Relaxed surfaces of SbCdIn3Te4 (Pa-3)

Miller indices refer to the conventional cell with roughly a = 13.5 Å. A slab's termination, or an adsorbate's site, needn't be the most stable one. Unless it was free, the lattice is the bulk crystal's, which may come from another functional.

A (210) slab (16 Cd, 48 In, 16 Sb and 64 Te atoms), relaxed in r2SCAN+rVV10 with the first 48 atoms held:
144
Lattice="13.4357 0 0 0 30.0432 0 0 0 26.1003" pbc="T T F"
In 12.905 5.237 10.969
In 7.249 20.259 10.969
Te 0.905 14.6 11.221
Te 5.813 29.621 11.221
Te 9.886 1.19 11.445
Te 10.267 16.212 11.445
Te 5.688 3.465 11.668
Cd 3.682 13.953 11.692
Te 1.03 18.487 11.668
Cd 3.036 28.974 11.692
Sb 5.329 8.392 11.909
Sb 1.389 23.413 11.909
Cd 10.4 13.375 11.981
Cd 9.754 28.397 11.981
In 2.928 3.538 12.19
Te 7.623 12.61 12.216
In 3.79 18.56 12.19
Te 12.531 27.631 12.216
Sb 1.389 1.141 12.429
Sb 5.329 16.162 12.429
Te 10.267 9.208 12.46
Te 9.886 24.23 12.46
In 7.58 9.847 12.902
In 12.573 24.869 12.902
In 0.863 11.183 13.199
In 5.855 26.204 13.199
Te 3.55 11.822 13.64
Te 3.168 26.843 13.64
Sb 12.047 4.868 13.671
Sb 8.107 19.89 13.671
In 10.508 2.47 13.911
Te 0.905 8.42 13.884
In 9.645 17.492 13.911
Te 5.813 23.442 13.884
Cd 3.682 7.655 14.119
Cd 3.036 22.677 14.119
Sb 12.047 12.639 14.191
Sb 8.107 27.66 14.191
Te 7.748 2.544 14.432
Cd 10.4 7.077 14.408
Te 12.405 17.565 14.432
Cd 9.754 22.099 14.408
Te 3.55 4.818 14.655
Te 3.168 19.84 14.655
Te 7.623 6.431 14.879
Te 12.531 21.452 14.879
In 0.531 0.772 15.131
In 6.187 15.793 15.131
Sb 7.98 2.009 7.512
Sb 12.173 17.03 7.512
Te 3.271 8.72 7.61
Te 3.447 23.742 7.61
Te 6.046 5.465 7.852
In 5.914 8.273 7.87
Te 0.672 20.486 7.852
In 0.804 23.295 7.87
Sb 8.257 9.714 8.157
Te 7.714 14.51 8.221
Sb 11.896 24.735 8.157
Te 12.439 29.532 8.221
Te 3.105 1.841 8.477
In 10.518 15.015 8.511
Te 3.612 16.862 8.477
In 9.635 30.036 8.511
Cd 3.464 4.546 8.665
Cd 3.254 19.567 8.665
Te 12.458 3.406 8.922
Te 7.696 18.427 8.922
Te 12.231 7.242 9.025
Te 7.922 22.263 9.025
Cd 9.585 3.558 9.195
Te 10.982 12.318 9.242
Cd 10.569 18.579 9.195
Te 9.171 27.34 9.242
In 5.766 1.779 9.281
Te 4.38 12.55 9.302
In 0.952 16.801 9.281
Te 2.338 27.572 9.302
In 7.177 11.989 9.503
In 12.976 27.011 9.503
In 0.21 12.434 9.789
In 6.507 27.455 9.789
In 9.779 8.025 9.918
In 10.375 23.046 9.918
In 3.706 9.953 10.089
In 3.012 24.975 10.089
In 12.659 1.156 10.549
In 7.495 16.178 10.549
In 6.276 5.999 10.647
Te 0.885 9.939 10.586
In 0.442 21.021 10.647
Te 5.833 24.961 10.586
Te 2.241 5.899 10.813
Te 4.477 20.921 10.813
Te 8.993 5.542 11.114
Te 11.16 20.564 11.114
Te 4.442 0.467 14.987
Te 2.276 15.488 14.987
Te 11.194 0.109 15.288
Te 8.959 15.131 15.288
In 7.16 0.009 15.454
Te 7.603 11.091 15.514
In 12.993 15.031 15.454
Te 12.55 26.113 15.514
In 0.777 4.852 15.551
In 5.941 19.874 15.551
In 10.424 11.077 16.011
In 9.73 26.099 16.011
In 3.061 13.006 16.182
In 3.657 28.027 16.182
In 6.928 8.597 16.312
In 13.225 23.618 16.312
In 0.459 9.041 16.597
In 6.258 24.062 16.597
In 7.67 4.229 16.819
Te 11.098 8.48 16.798
In 12.484 19.251 16.819
Te 9.056 23.501 16.798
Cd 3.851 2.451 16.905
Te 4.264 8.712 16.858
Cd 2.867 17.473 16.905
Te 2.453 23.734 16.858
Te 5.514 13.789 17.076
Te 1.204 28.81 17.076
Te 0.978 2.603 17.178
Te 5.74 17.625 17.178
Cd 9.972 1.463 17.435
Cd 10.182 16.485 17.435
Te 10.33 4.168 17.623
In 3.8 6.016 17.59
Te 9.823 19.19 17.623
In 2.918 21.037 17.59
Te 0.996 6.52 17.879
Sb 1.539 11.317 17.944
Te 5.721 21.542 17.879
Sb 5.179 26.338 17.944
Te 7.39 0.544 18.248
In 12.632 12.757 18.231
Te 12.763 15.565 18.248
In 7.522 27.779 18.231
Te 9.989 12.31 18.49
Te 10.165 27.332 18.49
Sb 5.456 4 18.588
Sb 1.262 19.022 18.588

A (111) slab (16 Cd, 48 In, 16 Sb and 64 Te atoms), relaxed in r2SCAN+rVV10:
144
Lattice="19.001 0 0 9.5005 16.4554 0 0 0 29.8748" pbc="T T F"
Te 19.77 7.088 7.088
Te 15.255 12.245 7.088
Te 21.978 13.577 7.088
Te 10.806 1.046 7.508
Te 5.003 6.574 7.508
Te 12.692 8.836 7.508
Te 15 0.418 8.256
Te 2.362 3.256 8.256
Te 11.139 12.782 8.256
Sb 9.501 5.485 8.53
Te 0 0 8.705
In 21.68 6.013 8.859
In 17.901 6.569 8.927
In 13.368 11.129 8.859
In 23.363 12.219 8.927
In 15.739 14.123 8.927
In 21.955 15.769 8.859
Cd 19.001 10.97 9.109
In 10.375 2.938 9.482
In 6.858 6.002 9.482
In 11.269 7.516 9.482
Te 16.978 9.089 9.761
Te 21.642 10.159 9.761
Te 18.383 13.663 9.761
In 19.297 2.519 10.016
In 11.534 14.94 10.016
In 26.172 15.452 10.016
Cd 4.169 2.358 10.2
Cd 14.875 2.432 10.2
Cd 9.458 11.666 10.2
Sb 17.055 4.289 10.362
Sb 25.76 12.626 10.362
Sb 14.188 15.996 10.362
Te 8.446 1.338 10.904
Te 13.62 6.645 10.904
Te 6.436 8.472 10.904
Te 12.395 2.479 11.476
Te 5.45 4.482 11.476
Te 10.657 9.495 11.476
Sb 21.036 6.662 11.676
Sb 14.252 11.362 11.676
Sb 21.715 14.887 11.676
In 18.758 8.394 11.939
In 21.353 12.048 11.939
In 16.892 12.468 11.939
Te 16.489 0.686 12.271
Te 1.85 1.833 12.271
Te 10.163 13.937 12.271
In 7.776 3.371 12.669
In 12.193 5.048 12.669
In 8.532 8.036 12.669
Cd 23.312 7.992 12.79
Cd 14.267 8.726 12.79
Cd 19.424 16.193 12.79
In 16.57 5.229 13.022
In 25.188 11.735 13.022
In 15.245 15.946 13.022
Te 19.001 10.97 13.06
In 20.514 4.466 13.433
In 12.611 12.912 13.433
In 23.878 15.533 13.433
Sb 9.501 5.485 13.514
Cd 0 0 13.571
Te 16.809 7.861 13.911
Te 22.79 10.626 13.911
Te 17.405 14.423 13.911
Te 6.179 1.856 14.455
Te 14.305 4.423 14.455
Te 8.018 10.177 14.455
Te 18.194 3.885 14.892
Te 25.54 13.813 14.892
Te 13.269 15.212 14.892
Te 10.308 1.6 14.983
Te 5.732 6.729 14.983
Te 12.462 8.127 14.983
Te 14.197 1.062 15.42
Te 3.322 3.629 15.42
Te 10.983 11.764 15.42
Te 20.597 7.517 15.964
Te 15.212 11.314 15.964
Te 21.193 14.079 15.964
Cd 9.501 5.485 16.303
Sb 0 0 16.361
In 7.988 1.02 16.442
In 14.124 6.408 16.442
In 6.39 9.028 16.442
Te 19.001 10.97 16.815
In 11.932 0.256 16.853
In 3.756 5.994 16.853
In 12.814 10.205 16.853
Cd 18.578 5.748 17.085
Cd 23.735 13.215 17.085
Cd 14.69 13.948 17.085
In 16.308 0.437 17.206
In 1.725 2.114 17.206
In 10.469 13.905 17.206
Te 7.651 3.652 17.604
Te 12.013 4.8 17.604
Te 8.838 8.004 17.604
In 21.11 9.472 17.935
In 16.649 9.893 17.935
In 19.244 13.546 17.935
Sb 16.287 7.054 18.199
Sb 23.75 10.578 18.199
Sb 16.966 15.279 18.199
Te 4.051 1.003 18.399
Te 16.107 3.006 18.399
Te 8.344 12.445 18.399
Te 20.056 4.147 18.971
Te 12.565 13.468 18.971
Te 24.382 15.295 18.971
Sb 11.446 1.196 19.513
Sb 4.813 5.944 19.513
Sb 12.242 9.315 19.513
Cd 5.331 3.127 19.675
Cd 13.627 3.053 19.675
Cd 9.543 10.275 19.675
In 9.205 2.966 19.859
In 11.83 6.489 19.859
In 7.467 7.001 19.859
Te 19.619 8.278 20.113
Te 16.36 11.782 20.113
Te 21.024 12.851 20.113
In 18.127 2.547 20.393
In 26.733 14.425 20.393
In 12.143 15.939 20.393
Cd 19.001 10.97 20.766
In 22.263 7.817 20.947
In 14.639 9.722 20.947
In 20.101 15.372 20.947
In 16.047 6.171 21.016
In 24.634 10.812 21.016
In 16.322 15.928 21.016
Te 9.501 5.485 21.17
Sb 0 0 21.345
Te 7.138 2.229 21.618
Te 13.501 5.067 21.618
Te 7.862 9.159 21.618
Te 17.695 4.439 22.367
Te 25.31 13.105 22.367
Te 13.998 15.367 22.367
Te 16.024 8.363 22.787
Te 22.747 9.695 22.787
Te 18.232 14.852 22.787

A (100) slab (8 Cd, 24 In, 8 Sb and 32 Te atoms), relaxed in r2SCAN+rVV10 with the first 24 atoms held:
72
Lattice="13.4357 0 0 0 13.4357 0 0 0 26.7542" pbc="T T F"
Te 12.531 3.55 11.13
Te 7.623 10.267 11.13
Sb 8.107 5.329 11.988
Sb 12.047 12.047 11.988
Te 5.688 1.03 12.347
Te 1.03 7.748 12.347
In 2.928 0.531 12.515
Te 3.168 4.471 12.472
In 3.79 7.249 12.515
Te 3.55 11.189 12.472
In 5.855 3.79 12.846
In 0.863 10.508 12.846
In 12.573 2.928 13.908
In 7.58 9.645 13.908
In 9.645 6.187 14.24
In 10.508 12.905 14.24
Te 9.886 2.247 14.282
Te 10.267 8.965 14.282
Te 12.405 5.688 14.407
Te 7.748 12.405 14.407
Sb 1.389 1.389 14.766
Sb 5.329 8.107 14.766
Te 5.813 3.168 15.624
Te 0.905 9.886 15.624
Te 12.732 1.07 7.513
Te 7.422 7.787 7.513
Te 10.041 4.203 7.581
Te 10.112 10.921 7.581
Sb 1.573 5.596 7.849
Sb 5.144 12.314 7.849
In 12.817 3.934 8.146
In 7.337 10.652 8.146
In 10.291 0.122 8.277
In 9.863 6.84 8.277
Te 5.89 3.725 8.853
Te 0.828 10.443 8.853
In 6 1.041 9.481
In 0.718 7.758 9.481
Cd 3.184 4.055 9.594
Cd 3.534 10.773 9.594
Te 2.37 1.114 9.851
Te 4.347 7.831 9.851
Te 8.856 0.841 10.447
In 13.113 0.815 10.434
In 7.041 7.533 10.434
Te 11.297 7.559 10.447
Cd 9.695 3.552 10.451
Cd 10.459 10.27 10.451
Cd 2.977 3.166 16.304
Te 2.138 5.877 16.308
In 6.395 5.903 16.321
Cd 3.741 9.884 16.304
In 0.323 12.621 16.321
Te 4.58 12.595 16.308
Te 9.088 5.604 16.903
Te 11.065 12.322 16.903
Cd 9.902 2.663 17.161
Cd 10.252 9.38 17.161
In 12.718 5.677 17.273
In 7.436 12.395 17.273
Te 12.608 2.992 17.901
Te 7.546 9.71 17.901
In 3.573 6.596 18.477
In 3.145 13.314 18.477
In 6.099 2.784 18.608
In 0.619 9.502 18.608
Sb 8.291 1.122 18.905
Sb 11.862 7.84 18.905
Te 3.324 2.515 19.173
Te 6.014 5.648 19.241
Te 3.394 9.232 19.173
Te 0.704 12.366 19.241

A (311) slab (24 Cd, 72 In, 24 Sb and 96 Te atoms), relaxed in r2SCAN+rVV10 with the first 78 atoms held:
216
Lattice="19.001 0 0 9.5005 31.5096 0 0 0 26.7529" pbc="T T F"
Te 5.699 13.392 11.241
In 11.571 23.031 11.208
In 21.306 19.583 11.293
In 7.196 23.385 11.408
In 16.931 19.937 11.493
Te 22.802 29.575 11.461
In 17.306 3.149 11.613
Te 4.099 6.948 11.776
Te 19.001 18.066 11.823
Sb 14.251 23.853 11.77
Te 11.729 27.99 11.787
Cd 9.501 11.733 11.877
Te 7.63 9.536 12.04
Te 12.381 14.781 12.027
In 6.21 18.833 12.014
In 14.016 12.533 12.334
Te 22.83 17.391 12.28
Cd 14.251 26.662 12.266
Te 15.708 0.993 12.445
Te 8.043 16.748 12.445
In 2.68 4.635 12.454
Sb 11.465 6.321 12.607
Te 15.851 8.379 12.586
Te 12.022 10.518 12.596
Te 20.602 13.624 12.572
Te 10.152 21.036 12.562
Sb 21.787 22.076 12.607
Cd 18.544 11.596 12.656
In 3.765 11.854 12.654
Cd 24.208 27.351 12.656
Te 0.921 0.457 12.836
In 7.055 4.564 12.854
In 19.986 27.185 12.854
In 10.961 3.531 12.974
Te 18.052 25.116 13.141
Te 14.251 31.185 13.066
In 12.556 19.64 13.174
In 9.735 26.506 13.174
Sb 19.001 29.83 13.308
Sb 19.001 4.544 13.445
In 9.266 7.868 13.579
Te 19.95 9.258 13.611
In 6.445 14.734 13.579
Te 4.75 3.19 13.687
In 27.041 30.843 13.779
Te 8.579 2.408 13.917
In 18.016 7.19 13.899
In 11.946 29.81 13.899
Cd 13.794 7.024 14.097
Sb 16.215 12.298 14.145
In 15.236 22.52 14.099
Cd 19.458 22.778 14.097
Sb 26.537 28.053 14.145
Te 8.849 13.338 14.191
Te 17.4 20.75 14.181
Te 25.98 23.856 14.157
Te 22.151 25.996 14.167
Te 12.794 1.872 14.308
Te 10.958 17.626 14.308
In 16.321 29.74 14.299
In 23.986 21.841 14.419
Cd 4.75 7.712 14.487
Te 15.172 16.983 14.473
In 12.791 15.541 14.739
Te 6.62 19.593 14.726
Te 11.371 24.838 14.713
Te 19.001 16.308 14.93
Cd 9.501 22.641 14.876
Te 7.272 6.384 14.966
Sb 4.75 10.521 14.983
Te 14.902 27.426 14.976
In 20.696 31.225 15.139
Te 15.2 4.799 15.292
In 11.805 10.99 15.344
In 21.071 14.437 15.259
In 7.43 11.343 15.544
In 16.696 14.791 15.459
Te 13.302 20.982 15.512
Te 13.37 27.126 6.277
Te 15.28 21.809 7.172
Te 17.384 25.162 7.687
Te 11.813 4.936 7.838
In 15.641 27.24 7.803
In 17.417 29.543 7.751
Te 6.375 9.734 7.871
Te 22.08 23.394 7.873
Sb 15.55 1.269 7.951
Te 14.291 15.084 7.954
Te 17.054 18.063 7.987
Te 11.592 28.056 8.122
Te 14.397 7.847 8.333
Sb 20.957 15.097 8.305
In 26.738 26.799 8.323
Te 10.216 8.556 8.415
In 8.723 11.003 8.403
Te 6.161 16.98 8.353
Te 20.033 30.149 8.353
Sb 12.273 30.747 8.366
Te 21.615 19.093 8.485
Cd 18.884 20.036 8.471
Te 11.173 22.021 8.549
In 13.552 20.594 8.815
In 23.381 21.219 8.754
In 22.411 28.054 8.812
Te 18.076 2.057 9.018
Cd 13.779 3.173 9.069
Sb 18.922 7.276 9.109
In 12.346 13.477 9.193
In 19.527 4.58 9.317
In 16.108 13.233 9.326
Te 10.8 17.554 9.319
In 9.814 3.955 9.425
In 15.989 23.414 9.365
Te 6.992 0.656 9.507
Sb 9.548 13.382 9.542
In 18.733 16.401 9.471
In 7.717 8.01 9.618
In 20.507 12.713 9.595
In 8.395 16.208 9.65
Te 18.124 11.226 9.695
Te 14.102 11.308 9.724
Cd 9.558 19.964 9.652
Cd 5.516 3.03 9.774
In 12.209 7.031 9.864
Cd 23.204 15.683 9.938
Te 2.713 2.939 10.09
Sb 7.36 5.162 10.092
Te 3.28 10.529 10.119
Sb 6.832 20.853 10.136
In 24.886 30.911 10.115
In 16.258 7.005 10.162
Te 20.273 26.352 10.191
Te 18.348 22.086 10.331
In 14.309 30.387 10.298
Cd 10.243 30.772 10.255
Te 27.015 29.066 10.366
Te 24.573 25.522 10.493
Te 15.95 28.091 10.529
Te 11.292 1.94 10.608
Cd 14.479 16.285 10.606
In 22.023 24.195 10.576
Te 9.5 24.965 10.756
Cd 19.019 31.13 10.778
Sb 14.281 19.053 11.031
In 20.698 8.388 11.075
Te 15 4.664 11.16
Te 16.912 14.992 11.331
Te 21.09 19.382 15.422
Te 23.002 29.71 15.593
Sb 4.72 15.321 15.722
In 17.304 25.986 15.678
Cd 18.983 3.244 15.974
Te 9.501 9.409 15.997
Te 17.209 0.924 16.145
Cd 23.523 18.089 16.147
Te 3.051 6.283 16.224
In 15.979 10.179 16.177
Te 13.429 8.852 16.26
Te 10.987 5.308 16.387
Te 19.654 12.288 16.422
Cd 8.758 3.602 16.498
In 4.692 3.988 16.455
In 13.116 3.463 16.638
Te 17.729 8.022 16.562
Sb 12.169 13.521 16.616
Te 15.721 23.845 16.634
In 21.744 27.369 16.591
Sb 11.641 29.212 16.661
Te 16.288 31.435 16.663
Cd 14.798 18.691 16.815
In 25.793 27.344 16.888
Te 23.9 23.066 17.029
Cd 13.485 31.345 16.978
Cd 9.443 14.41 17.101
In 10.606 18.166 17.103
Te 19.878 23.148 17.058
In 11.284 26.364 17.135
Te 2.509 2.209 17.246
Sb 9.453 20.992 17.211
In 17.495 21.661 17.158
In 19.269 17.973 17.282
In 9.187 30.419 17.328
In 22.013 10.96 17.388
Te 8.201 16.82 17.434
In 21.894 21.142 17.427
In 18.475 29.794 17.436
In 6.655 20.897 17.56
Sb 19.08 27.098 17.644
Te 10.425 0.807 17.735
Cd 24.223 31.201 17.683
In 15.591 6.32 17.94
In 5.449 13.78 17.938
In 14.621 13.155 17.999
Te 7.828 12.354 18.204
Cd 19.118 14.338 18.282
Te 16.387 15.281 18.268
In 10.278 23.371 18.349
Te 8.785 25.819 18.338
Sb 6.728 3.627 18.387
Te 17.969 4.225 18.4
In 11.264 7.575 18.43
Te 12.84 17.394 18.4
Sb 17.045 19.278 18.448
Te 23.605 26.527 18.42
Te 7.409 6.318 18.63
Sb 12.952 1.596 18.802
Te 20.948 16.311 18.766
Te 23.711 19.29 18.799
Te 15.922 10.98 18.88
Te 12.626 24.64 18.881
Te 26.189 29.438 18.914
In 1.584 4.831 19.002
In 3.36 7.134 18.95
Te 20.618 9.212 19.066
Te 22.722 12.565 19.581
Te 5.631 7.248 20.476

A (110) slab (16 Cd, 48 In, 16 Sb and 64 Te atoms), relaxed in r2SCAN+rVV10 with the first 90 atoms held:
144
Lattice="13.4357 0 0 0 19.001 0 0 0 35.2236" pbc="T T F"
In 2.928 0.235 11.876
Te 0.905 5.402 11.94
Te 9.886 16.773 11.913
Te 5.813 15.172 12.21
Cd 3.682 4.75 12.405
In 2.928 10.486 12.627
Sb 12.047 1.964 12.862
Cd 10.4 4.294 12.862
Te 7.748 8.043 12.862
Te 5.688 10.958 12.862
Cd 3.036 14.708 12.862
Sb 1.389 17.037 12.862
In 10.508 8.515 13.096
Cd 9.754 14.251 13.318
Te 7.623 3.829 13.513
Te 3.55 2.228 13.81
Te 12.531 13.599 13.783
In 10.508 18.766 13.847
Te 7.748 0 14.319
In 0.531 6.821 14.322
Te 4.471 6.62 14.462
In 0.863 2.445 14.556
Te 11.189 6.351 14.732
Sb 1.389 9.501 14.826
In 7.249 6.21 14.932
Te 9.886 10.449 15.09
In 5.855 12.556 15.166
In 12.573 11.195 15.307
Te 3.168 13.302 15.383
In 0.531 17.541 15.542
Sb 8.107 14.251 15.647
Te 4.471 17.4 15.742
In 7.58 2.305 15.917
Te 11.189 17.131 16.011
Te 1.03 4.75 16.155
In 7.249 16.931 16.152
In 3.79 4.985 16.627
Te 10.267 2.522 16.663
Te 5.813 10.152 16.691
Te 0.905 0.921 16.96
Cd 3.036 9.501 17.155
In 3.79 15.236 17.377
Cd 3.682 0.457 17.612
Sb 5.329 2.786 17.612
Sb 8.107 6.715 17.612
Cd 9.754 9.044 17.612
Te 12.405 12.794 17.612
Te 1.03 15.708 17.612
In 9.645 13.266 17.846
Cd 10.4 0 18.069
Te 12.531 8.579 18.264
Te 7.623 18.349 18.533
In 9.645 4.516 18.597
Te 3.168 6.979 18.561
Te 12.405 4.75 19.069
In 6.187 11.571 19.072
Te 2.247 11.371 19.212
In 5.855 7.196 19.307
Te 8.965 11.101 19.482
Sb 5.329 14.251 19.576
In 12.905 10.961 19.682
Te 10.267 15.2 19.84
In 0.863 17.306 19.917
In 7.58 15.946 20.057
Te 3.55 18.052 20.134
In 6.187 3.29 20.292
Sb 12.047 0 20.398
Te 2.247 3.15 20.492
In 12.573 7.055 20.667
Te 8.965 2.88 20.762
In 12.905 2.68 20.902
Te 5.688 9.501 20.905
Te 9.886 7.272 21.413
In 2.928 9.735 21.377
Te 0.905 14.902 21.441
Te 5.813 5.672 21.71
Cd 3.682 14.251 21.905
In 2.928 0.985 22.127
Te 5.688 1.457 22.362
Cd 3.036 5.207 22.362
Sb 1.389 7.536 22.362
Sb 12.047 11.465 22.362
Cd 10.4 13.794 22.362
Te 7.748 17.544 22.362
In 10.508 18.016 22.597
Cd 9.754 4.75 22.819
Te 7.623 13.329 23.014
Te 12.531 4.099 23.283
In 10.508 9.266 23.347
Te 3.55 11.729 23.311
Te 5.742 0.776 7.087
Te 12.555 3.307 7.831
Sb 7.872 16.356 7.865
Cd 3.415 18.829 8.193
Te 12.345 18.226 8.781
Te 2.973 16.253 9.01
Cd 9.483 18.291 9.027
In 10.238 3.552 9.064
Te 12.453 14.231 9.369
In 9.634 14.757 9.374
In 5.953 2.147 9.491
In 5.661 16.672 9.619
Te 2.247 1.937 9.772
Sb 5.003 4.794 9.9
In 12.937 1.617 10.094
Te 8.753 1.667 10.343
Te 9.997 5.911 10.418
Te 3.469 8.559 10.642
Sb 11.92 9.554 10.822
In 0.838 8.046 11.002
Te 9.226 12.405 10.959
Te 2.282 12.676 11.014
In 12.668 16.563 11.022
In 7.254 5.823 11.118
In 6.579 12.859 11.201
Te 5.65 18.935 11.347
In 12.947 12.194 11.374
Te 7.786 9.567 23.877
In 0.489 16.308 23.85
In 6.856 15.643 24.022
In 6.182 3.678 24.105
In 12.598 1.455 24.222
In 0.768 11.939 24.202
Te 11.154 15.826 24.21
Te 4.21 16.096 24.264
Sb 1.516 18.948 24.402
Te 9.967 0.942 24.582
Te 3.439 3.59 24.805
Te 4.683 7.833 24.88
In 0.499 7.883 25.13
Sb 8.433 4.706 25.324
Te 11.189 7.564 25.452
In 7.774 11.83 25.604
In 7.483 7.354 25.732
In 3.802 13.744 25.85
Te 0.983 14.271 25.855
In 3.198 5.949 26.16
Cd 3.953 10.211 26.197
Te 10.463 12.249 26.214
Te 1.091 10.276 26.443
Cd 10.021 9.672 27.03
Te 0.881 6.194 27.392
Sb 5.563 12.146 27.359
Te 7.694 8.725 28.136

A (110) slab (24 Cd, 72 In, 24 Sb and 96 Te atoms), relaxed in r2SCAN+rVV10 with the first 90 atoms held:
216
Lattice="13.4357 0 0 0 19.001 0 0 0 44.7242" pbc="T T F"
In 3.79 4.985 16.627
Te 10.267 2.522 16.663
Te 5.813 10.152 16.691
Te 0.905 0.921 16.96
Cd 3.036 9.501 17.155
In 3.79 15.236 17.377
Cd 3.682 0.457 17.612
Sb 5.329 2.786 17.612
Sb 8.107 6.715 17.612
Cd 9.754 9.044 17.612
Te 12.405 12.794 17.612
Te 1.03 15.708 17.612
In 9.645 13.266 17.846
Cd 10.4 0 18.069
Te 12.531 8.579 18.264
Te 7.623 18.349 18.533
In 9.645 4.516 18.597
Te 3.168 6.979 18.561
Te 12.405 4.75 19.069
In 6.187 11.571 19.072
Te 2.247 11.371 19.212
In 5.855 7.196 19.307
Te 8.965 11.101 19.482
Sb 5.329 14.251 19.576
In 12.905 10.961 19.682
Te 10.267 15.2 19.84
In 0.863 17.306 19.917
In 7.58 15.946 20.057
Te 3.55 18.052 20.134
In 6.187 3.29 20.292
Sb 12.047 0 20.398
Te 2.247 3.15 20.492
In 12.573 7.055 20.667
Te 8.965 2.88 20.762
In 12.905 2.68 20.902
Te 5.688 9.501 20.905
Te 9.886 7.272 21.413
In 2.928 9.735 21.377
Te 0.905 14.902 21.441
Te 5.813 5.672 21.71
Cd 3.682 14.251 21.905
In 2.928 0.985 22.127
Te 5.688 1.457 22.362
Cd 3.036 5.207 22.362
Sb 1.389 7.536 22.362
Sb 12.047 11.465 22.362
Cd 10.4 13.794 22.362
Te 7.748 17.544 22.362
In 10.508 18.016 22.597
Cd 9.754 4.75 22.819
Te 7.623 13.329 23.014
Te 12.531 4.099 23.283
In 10.508 9.266 23.347
Te 3.55 11.729 23.311
Te 7.748 9.501 23.819
In 0.531 16.321 23.822
Te 4.471 16.121 23.963
In 0.863 11.946 24.057
Te 11.189 15.851 24.232
Sb 1.389 0 24.327
In 7.249 15.711 24.432
Te 9.886 0.949 24.59
In 5.855 3.055 24.667
In 12.573 1.695 24.807
Te 3.168 3.801 24.884
In 0.531 8.04 25.042
Sb 8.107 4.75 25.148
Te 4.471 7.9 25.242
In 7.58 11.805 25.418
Te 11.189 7.63 25.512
In 7.249 7.43 25.652
Te 1.03 14.251 25.655
In 3.79 14.485 26.127
Te 5.813 0.652 26.191
Te 10.267 12.022 26.163
Te 0.905 10.422 26.461
Cd 3.036 0 26.656
In 3.79 5.735 26.878
Te 12.405 3.293 27.112
Te 1.03 6.207 27.112
Cd 3.682 9.957 27.112
Sb 5.329 12.286 27.112
Sb 8.107 16.215 27.112
Cd 9.754 18.544 27.112
In 9.645 3.765 27.347
Cd 10.4 9.501 27.569
Te 12.531 18.08 27.764
Te 7.623 8.849 28.034
In 9.645 14.016 28.098
Te 3.168 16.479 28.061
Te 5.764 0.764 6.981
Te 12.602 3.242 7.709
Sb 7.93 16.281 7.91
Cd 3.466 18.861 8.17
Te 12.37 18.17 8.743
Te 2.965 16.291 8.987
In 10.36 3.509 9.073
Cd 9.51 18.234 9.095
Te 12.415 14.182 9.343
In 6.044 2.153 9.354
In 9.604 14.756 9.568
In 5.667 16.668 9.562
Te 2.315 1.935 9.813
Sb 5.161 4.809 9.777
In 13.019 1.573 9.973
Te 8.813 1.658 10.335
Te 10.132 5.864 10.427
Te 3.432 8.505 10.57
Sb 11.933 9.58 10.78
In 0.802 7.997 10.971
Te 2.34 12.702 10.978
In 12.799 16.515 10.966
In 7.407 5.617 11.152
Te 9.137 12.434 11.157
Te 5.711 18.985 11.233
In 12.996 12.196 11.342
In 6.536 13.037 11.7
In 3.021 0.22 11.91
Te 0.86 5.345 11.879
Te 10.127 16.647 12.024
Cd 3.774 4.638 12.205
Te 5.75 15.51 12.335
In 2.894 10.443 12.513
Sb 12.156 2.02 12.741
Te 7.776 8.004 12.674
Sb 1.449 17.04 12.838
Cd 3.027 14.697 12.892
Cd 10.661 4.424 12.957
Te 5.679 10.817 12.989
In 10.534 8.593 13.063
Cd 9.912 14.117 13.476
Te 7.854 3.926 13.635
Te 3.631 2.225 13.845
Te 12.668 13.583 13.777
In 10.562 18.906 13.837
Te 7.755 0.011 14.21
In 0.593 6.797 14.308
Te 4.45 6.54 14.402
In 0.937 2.421 14.524
Te 11.245 6.5 14.803
Sb 1.427 9.5 14.8
In 7.219 6.354 14.921
Te 9.872 10.486 15.091
In 5.823 12.557 15.247
In 12.593 11.171 15.3
Te 3.15 13.29 15.415
In 0.541 17.538 15.515
Sb 8.095 14.261 15.657
Te 4.48 17.409 15.75
In 7.578 2.212 15.96
Te 11.177 17.183 15.972
Te 1.032 4.726 16.14
In 7.268 16.978 16.11
In 6.168 2.023 28.614
Te 12.404 14.275 28.584
Te 2.258 1.818 28.753
In 5.858 16.789 28.764
Te 8.956 1.592 28.975
Sb 5.341 4.74 29.067
In 12.895 1.463 29.209
Te 10.286 5.711 29.31
In 0.843 7.83 29.424
In 7.613 6.444 29.477
Te 3.563 8.515 29.633
In 6.217 12.647 29.803
Sb 12.009 9.501 29.925
Te 2.19 12.501 29.921
In 12.499 16.58 30.2
Te 8.986 12.461 30.322
In 12.843 12.204 30.417
Te 5.681 18.99 30.514
In 2.873 0.095 30.888
Te 0.767 5.418 30.947
Te 9.805 16.776 30.879
Te 5.582 15.075 31.089
Cd 3.524 4.884 31.248
Te 7.757 8.184 31.735
In 2.901 10.408 31.662
Cd 10.409 4.304 31.832
Cd 2.775 14.577 31.767
Sb 11.987 1.961 31.886
Sb 1.28 16.981 31.984
Te 5.66 10.997 32.05
In 10.542 8.558 32.211
Te 7.686 3.491 32.389
Cd 9.662 14.363 32.519
Te 3.309 2.354 32.7
Te 12.576 13.656 32.845
In 10.415 18.781 32.814
In 6.9 5.964 33.024
In 0.44 6.805 33.382
Te 7.725 0.016 33.491
Te 4.299 6.567 33.567
In 6.029 13.384 33.572
Te 11.096 6.299 33.746
In 0.637 2.486 33.758
In 12.634 11.004 33.753
Sb 1.502 9.421 33.944
Te 10.003 10.496 34.154
Te 3.304 13.137 34.297
Te 4.623 17.343 34.389
In 0.417 17.428 34.751
Sb 8.274 14.192 34.947
Te 11.12 17.066 34.911
In 7.769 2.333 35.162
In 3.832 4.245 35.157
Te 1.021 4.819 35.381
In 7.392 16.848 35.37
Cd 3.926 0.768 35.629
Te 10.471 2.71 35.737
In 3.076 15.492 35.651
Te 1.066 0.831 35.982
Cd 9.97 0.14 36.555
Sb 5.505 2.72 36.814
Te 0.834 15.759 37.016
Te 7.671 18.237 37.743
